Relaxed crystal structures

MgHgBr4 (R-3m), relaxed in HSE06+D3:
{"group": "R-3m", "cell": {"a": 3.897, "c": 37.163}, "sites": [["Mg", "3a", 0, 0, 0], ["Hg", "3b", 0, 0, 0.5], ["Br", "6c", 0, 0, 0.1225], ["Br", "6c", 0, 0, 0.2942]]}

Ti2Br (R-3m), relaxed in HSE06+D3:
{"group": "R-3m", "cell": {"a": 3.221, "c": 36.27}, "sites": [["Br", "3a", 0, 0, 0], ["Br", "3b", 0, 0, 0.5], ["Ti", "6c", 0, 0, 0.1116], ["Ti", "6c", 0, 0, 0.2761]]}

Cu3TiTe2 (R-3m), relaxed in HSE06+D3:
{"group": "R-3m", "cell": {"a": 3.834, "c": 25.082}, "sites": [["Cu", "3a", 0, 0, 0], ["Ti", "3b", 0, 0, 0.5], ["Cu", "6c", 0, 0, 0.3735], ["Te", "6c", 0, 0, 0.1018]]}

KCu3As2 (R-3m), relaxed in HSE06+D3:
{"group": "R-3m", "cell": {"a": 3.932, "c": 24.859}, "sites": [["Cu", "3a", 0, 0, 0], ["K", "3b", 0, 0, 0.5], ["Cu", "6c", 0, 0, 0.3667], ["As", "6c", 0, 0, 0.2636]]}

KPt2Ga3 (R-3m), relaxed in HSE06+D3:
{"group": "R-3m", "cell": {"a": 4.176, "c": 25.563}, "sites": [["Ga", "3a", 0, 0, 0], ["K", "3b", 0, 0, 0.5], ["Pt", "6c", 0, 0, 0.3699], ["Ga", "6c", 0, 0, 0.2636]]}

NaCu3Te2 (R-3m), relaxed in HSE06+D3:
{"group": "R-3m", "cell": {"a": 4.198, "c": 22.623}, "sites": [["Cu", "3a", 0, 0, 0], ["Na", "3b", 0, 0, 0.5], ["Cu", "6c", 0, 0, 0.3689], ["Te", "6c", 0, 0, 0.2512]]}

KCuBe2As2 (R-3m), relaxed in HSE06+D3:
{"group": "R-3m", "cell": {"a": 3.807, "c": 24.111}, "sites": [["Cu", "3a", 0, 0, 0], ["K", "3b", 0, 0, 0.5], ["Be", "6c", 0, 0, 0.3695], ["As", "6c", 0, 0, 0.267]]}

CaCu3As2 (R-3m), relaxed in HSE06+D3:
{"group": "R-3m", "cell": {"a": 3.983, "c": 21.982}, "sites": [["Cu", "3a", 0, 0, 0], ["Ca", "3b", 0, 0, 0.5], ["Cu", "6c", 0, 0, 0.3698], ["As", "6c", 0, 0, 0.2553]]}

KCu3Te2 (R-3m), no spin, relaxed in HSE06+D3:
{"group": "R-3m", "cell": {"a": 4.228, "c": 25.073}, "sites": [["Cu", "3a", 0, 0, 0], ["K", "3b", 0, 0, 0.5], ["Cu", "6c", 0, 0, 0.3661], ["Te", "6c", 0, 0, 0.26]]}

Y2Pt2GeI (R-3m), no spin, relaxed in HSE06+D3:
{"group": "R-3m", "cell": {"a": 4.147, "c": 28.397}, "sites": [["Ge", "3a", 0, 0, 0], ["I", "3b", 0, 0, 0.5], ["Pt", "6c", 0, 0, 0.3631], ["Y", "6c", 0, 0, 0.2523]]}

NaCuBe2As2 (R-3m), relaxed in HSE06+D3:
{"group": "R-3m", "cell": {"a": 3.765, "c": 22.07}, "sites": [["Cu", "3a", 0, 0, 0], ["Na", "3b", 0, 0, 0.5], ["Be", "6c", 0, 0, 0.3733], ["As", "6c", 0, 0, 0.2599]]}

Ti2Zn (R-3m), no spin, relaxed in HSE06+D3:
{"group": "R-3m", "cell": {"a": 2.854, "c": 39.881}, "sites": [["Zn", "3a", 0, 0, 0], ["Zn", "3b", 0, 0, 0.5], ["Ti", "6c", 0, 0, 0.1103], ["Ti", "6c", 0, 0, 0.2769]]}

KCuGa2Ge2 (R-3m), relaxed in HSE06+D3:
{"group": "R-3m", "cell": {"a": 4.114, "c": 26.285}, "sites": [["Cu", "3a", 0, 0, 0], ["K", "3b", 0, 0, 0.5], ["Ga", "6c", 0, 0, 0.3757], ["Ge", "6c", 0, 0, 0.2608]]}
